Relaxed crystal structures

YMo2N5 (Pmmn), relaxed in r2SCAN:
{"group": "Pmmn", "origin": 2, "cell": {"a": 3.579, "b": 12.049, "c": 5.034}, "sites": [["Y", "2a", 0.25, 0.25, 0.1456], ["Mo", "4e", 0.25, 0.6002, 0.4007], ["N", "2b", 0.25, 0.75, 0.5474], ["N", "4e", 0.25, 0.0767, 0.4397], ["N", "4e", 0.25, 0.6345, 0.0684]]}

YMo2N5 (P21/c), relaxed in r2SCAN:
{"group": "P2_1/a", "cell": {"a": 7.341, "b": 9.585, "c": 7.067, "beta": 114.71}, "sites": [["Y", "4e", 0.2201, 0.4338, 0.2211], ["Mo", "4e", 0.507, 0.2987, 0.7244], ["Mo", "4e", 0.7406, 0.4003, 0.2352], ["N", "4e", 0.7507, 0.3113, 0.7379], ["N", "4e", 0.8795, 0.2743, 0.4365], ["N", "4e", 0.0904, 0.2219, 0.0361], ["N", "4e", 0.4342, 0.4834, 0.6801], ["N", "4e", 0.6064, 0.0038, 0.855]]}

YMo2N5 (P21/c), relaxed in r2SCAN:
{"group": "P2_1/c", "cell": {"a": 5.156, "b": 8.537, "c": 11.13, "beta": 87.67}, "sites": [["Y", "4e", -0.0061, 0.0976, 0.3402], ["Mo", "4e", 0.467, 0.2926, 0.0704], ["Mo", "4e", 0.5513, 0.426, 0.323], ["N", "4e", 0.2209, 0.418, 0.0259], ["N", "4e", 0.6586, 0.2664, 0.4307], ["N", "4e", 0.7167, 0.3777, 0.1759], ["N", "4e", 0.2998, 0.1239, 0.1514], ["N", "4e", 0.2171, 0.4313, 0.3029]]}

YMo2N5 (Pbam), relaxed in r2SCAN:
{"group": "Pbam", "cell": {"a": 7.658, "b": 8.693, "c": 6.003}, "sites": [["Y", "4g", 0.136, 0.1685, 0], ["Mo", "4f", 0, 0.5, 0.2298], ["Mo", "4h", 0.3828, 0.3656, 0.5], ["N", "4e", 0, 0, 0.2759], ["N", "4g", 0.1629, 0.4441, 0], ["N", "4h", 0.1645, 0.4264, 0.5], ["N", "8i", 0.3969, 0.2022, 0.2656]]}

YMo2N5 (Pnma), relaxed in r2SCAN:
{"group": "Pnma", "cell": {"a": 10.3, "b": 3.777, "c": 11.563}, "sites": [["Y", "4c", 0.1248, 0.25, 0.2483], ["Mo", "4c", 0.3783, 0.25, 0.5046], ["Mo", "4c", 0.0756, 0.25, 0.5996], ["N", "4c", 0.2541, 0.25, 0.6372], ["N", "4c", 0.2851, 0.25, 0.3843], ["N", "4c", 0.4954, 0.25, 0.7655], ["N", "4c", 0.5722, 0.25, 0.454], ["N", "4c", 0.4762, 0.25, 0.064]]}

YMo2N5 (P4/mmm), relaxed in r2SCAN:
{"group": "P4/mmm", "cell": {"a": 3.771, "c": 7.82}, "sites": [["Y", "1a", 0, 0, 0], ["Mo", "2h", 0.5, 0.5, 0.2673], ["N", "1d", 0.5, 0.5, 0.5], ["N", "4i", 0, 0.5, 0.1925]]}

YMo2N5 (C2), relaxed in r2SCAN:
{"group": "C2", "cell": {"a": 8.116, "b": 8.071, "c": 8.009, "beta": 95.89}, "sites": [["Y", "2a", 0, 0, 0], ["Y", "2a", 0, 0.4772, 0], ["Mo", "4c", 0.198, 0.7454, 0.271], ["Mo", "4c", 0.2252, 0.8151, 0.7259], ["N", "4c", 0.0291, 0.7359, 0.8152], ["N", "4c", 0.0998, 0.2321, 0.1619], ["N", "4c", 0.2296, 0.0364, 0.8089], ["N", "4c", 0.2317, 0.4045, 0.8485], ["N", "4c", 0.2347, 0.7939, 0.4978]]}

YMo2N5 (Pnc2), relaxed in r2SCAN:
{"group": "Pnc2", "cell": {"a": 7.997, "b": 5.637, "c": 5.719}, "sites": [["Y", "2a", 0, 0, 0.088], ["Mo", "4c", 0.2746, 0.4329, 0.005], ["N", "4c", 0.193, 0.2988, 0.2911], ["N", "4c", 0.1538, 0.6758, 0.9251], ["N", "2b", 0.5, 0, 0.4748]]}

YMo2N5 (C2/c), relaxed in r2SCAN:
{"group": "C2/c", "cell": {"a": 16.31, "b": 5.677, "c": 5.808, "beta": 101.48}, "sites": [["Y", "4e", 0, 0.2748, 0.25], ["Mo", "8f", 0.1373, 0.1752, 0.9253], ["N", "8f", 0.0946, 0.0369, 0.6237], ["N", "8f", 0.0779, 0.4225, 0.9552], ["N", "4c", 0.25, 0.25, 0]]}

YMo2N5 (P4212), relaxed in r2SCAN:
{"group": "P42_12", "cell": {"a": 8.064, "c": 7.964}, "sites": [["Y", "2a", 0, 0, 0], ["Y", "2c", 0, 0.5, -0.027], ["Mo", "8g", 0.2571, 0.6726, 0.274], ["N", "8g", 0.2599, 0.4504, 0.1948], ["N", "8g", 0.419, 0.7528, 0.155], ["N", "4f", 0.3022, 0.6978, 0.5]]}

YMo2N5 (Cmcm), relaxed in r2SCAN:
{"group": "Cmcm", "cell": {"a": 3.892, "b": 11.014, "c": 11.657}, "sites": [["Y", "4c", 0, 0.1068, 0.25], ["Mo", "8f", 0, 0.792, 0.0946], ["N", "8f", 0, 0.9418, 0.1219], ["N", "4c", 0, 0.7081, 0.25], ["N", "8f", 0, 0.2343, 0.079]]}

YMo2N5 (Cmm2), relaxed in r2SCAN:
{"group": "Cmm2", "cell": {"a": 3.751, "b": 11.837, "c": 4.918}, "sites": [["Y", "2b", 0, 0.5, 0.695], ["Mo", "4e", 0, 0.1497, 0.1451], ["N", "2a", 0, 0, -0.0123], ["N", "4e", 0, 0.3285, 0.0351], ["N", "4e", 0, 0.1209, 0.489]]}

YMo2N5 (Pbcn), relaxed in r2SCAN:
{"group": "Pbcn", "cell": {"a": 7.936, "b": 12.177, "c": 5.607}, "sites": [["Y", "4c", 0, 0.0827, 0.25], ["Mo", "8d", 0.2837, 0.168, 0.764], ["N", "8d", 0.1529, 0.0698, 0.9007], ["N", "8d", 0.2984, 0.2978, -0.0514], ["N", "4c", 0, 0.3875, 0.25]]}

YMo2N5 (P-1), relaxed in r2SCAN:
{"group": "P-1", "cell": {"a": 5.842, "b": 5.013, "c": 12.984, "alpha": 79.29, "beta": 80.78, "gamma": 89.94}, "sites": [["Y", "2i", 0.3396, 0.1088, 0.3846], ["Y", "2i", 0.8465, 0.5043, 0.3767], ["Mo", "2i", 0.9447, 0.2555, 0.1559], ["Mo", "2i", 0.4459, 0.262, 0.1517], ["Mo", "2i", 0.1956, 0.7596, 0.1551], ["Mo", "2i", 0.694, 0.7599, 0.1546], ["N", "2i", 0.9807, 0.9727, 0.0547], ["N", "2i", 0.4803, 0.9749, 0.0544], ["N", "2i", 0.228, 0.4737, 0.0548], ["N", "2i", 0.7331, 0.4729, 0.0548], ["N", "2i", 0.9109, 0.8781, 0.2498], ["N", "2i", 0.412, 0.8829, 0.2477], ["N", "2i", 0.1615, 0.3774, 0.2541], ["N", "2i", 0.6568, 0.3743, 0.2535], ["N", "2i", -0.0281, 0.1286, 0.4908], ["N", "2i", 0.5328, 0.6184, 0.5077]]}

YMo2N5 (P-1), relaxed in r2SCAN:
{"group": "P-1", "cell": {"a": 5.84, "b": 4.977, "c": 12.582, "alpha": 90.28, "beta": 94.03, "gamma": 89.92}, "sites": [["Y", "2i", 0.5505, 0.2783, 0.3868], ["Y", "2i", 0.0453, 0.7026, 0.3772], ["Mo", "2i", 0.0242, 0.3335, 0.1565], ["Mo", "2i", 0.523, 0.3369, 0.1529], ["Mo", "2i", 0.274, 0.8354, 0.1552], ["Mo", "2i", 0.7727, 0.8359, 0.155], ["N", "2i", 0.0084, -0.0002, 0.0547], ["N", "2i", 0.508, 0.0014, 0.0545], ["N", "2i", 0.2562, 0.5006, 0.0549], ["N", "2i", 0.7606, 0.5003, 0.055], ["N", "2i", 0.0374, 0.0035, 0.2502], ["N", "2i", 0.5367, 0.0025, 0.2481], ["N", "2i", 0.2919, 0.5018, 0.2569], ["N", "2i", 0.7868, 0.4998, 0.2563], ["N", "2i", 0.2508, 0.0992, 0.5031], ["N", "2i", 0.2495, 0.3666, 0.4999]]}

YMo2N5 (Cmcm), relaxed in r2SCAN:
{"group": "Cmcm", "cell": {"a": 5.827, "b": 10.011, "c": 11.833}, "sites": [["Y", "8f", 0, 0.3284, 0.006], ["Mo", "4c", 0, 0.1837, 0.25], ["Mo", "4c", 0, 0.6779, 0.25], ["Mo", "8g", 0.2475, 0.4275, 0.25], ["N", "8f", 0, 0.0204, 0.145], ["N", "8f", 0, 0.5089, 0.1412], ["N", "16h", 0.2541, 0.2618, 0.1427], ["N", "8f", 0, 0.0502, 0.0331]]}

YMo2N5 (C2/c), relaxed in r2SCAN+rVV10:
{"group": "C2/c", "cell": {"a": 5.785, "b": 10.075, "c": 11.783, "beta": 92.2}, "sites": [["Y", "8f", 0.0087, 0.1628, 0.4936], ["Mo", "4e", 0, 0.3238, 0.25], ["Mo", "4e", 0, 0.8279, 0.25], ["Mo", "8f", 0.2465, 0.0784, 0.2522], ["N", "8f", 0.0064, 0.0051, 0.8577], ["N", "8f", 0.0123, 0.4925, 0.3543], ["N", "8f", 0.0724, 0.4765, 0.466], ["N", "8f", 0.2431, 0.2562, 0.642], ["N", "8f", 0.2478, 0.2454, 0.1414]]}

YMo2N5 (C2), relaxed in r2SCAN+rVV10:
{"group": "C2", "cell": {"a": 5.778, "b": 10.059, "c": 6.465, "beta": 113.95}, "sites": [["Y", "2a", 0, 0.3333, 0], ["Y", "2a", 0, 0.6542, 0], ["Mo", "4c", 0.2492, 0.1622, 0.4953], ["Mo", "2b", 0, 0.4079, 0.5], ["Mo", "2b", 0, 0.9103, 0.5], ["N", "4c", 0.1626, -0.0085, 0.2878], ["N", "4c", 0.6526, -0.0061, 0.2923], ["N", "4c", 0.3991, 0.2471, 0.2822], ["N", "4c", 0.896, 0.2406, 0.2822], ["N", "4c", 0.117, -0.0069, 0.0663]]}

YMo2N5 (C2/c), relaxed in r2SCAN:
{"group": "C2/c", "cell": {"a": 5.796, "b": 10.107, "c": 11.81, "beta": 92.29}, "sites": [["Y", "8f", 0.2592, 0.4119, 0.4935], ["Mo", "4e", 0, 0.3294, 0.25], ["Mo", "4e", 0, 0.8281, 0.25], ["Mo", "8f", 0.2486, 0.0756, 0.2496], ["N", "8f", 0.257, 0.2444, 0.3552], ["N", "8f", 0.2631, 0.7432, 0.3554], ["N", "8f", 0.3232, 0.7276, 0.4663], ["N", "8f", 0.4919, 0.5071, 0.642], ["N", "8f", 0.0022, 0.4961, 0.3587]]}

YMo2N5 (Cmce), relaxed in r2SCAN:
{"group": "Cmce", "cell": {"a": 5.845, "b": 10.026, "c": 11.8}, "sites": [["Y", "8f", 0, 0.1734, 0.0063], ["Mo", "8e", 0.25, 0.0989, 0.25], ["Mo", "8f", 0, 0.155, 0.7476], ["N", "8f", 0, 0.0096, 0.144], ["N", "8f", 0, 0.0169, 0.3555], ["N", "8f", 0, 0.0497, 0.4665], ["N", "16g", 0.2493, 0.2373, 0.8579]]}

YMo3N6 (P63/mcm), relaxed in r2SCAN:
{"group": "P6_3/mcm", "cell": {"a": 5.028, "c": 11.628}, "sites": [["Y", "2b", 0, 0, 0], ["Mo", "6g", 0.3423, 0, 0.25], ["N", "12k", 0.6766, 0, 0.1464]]}
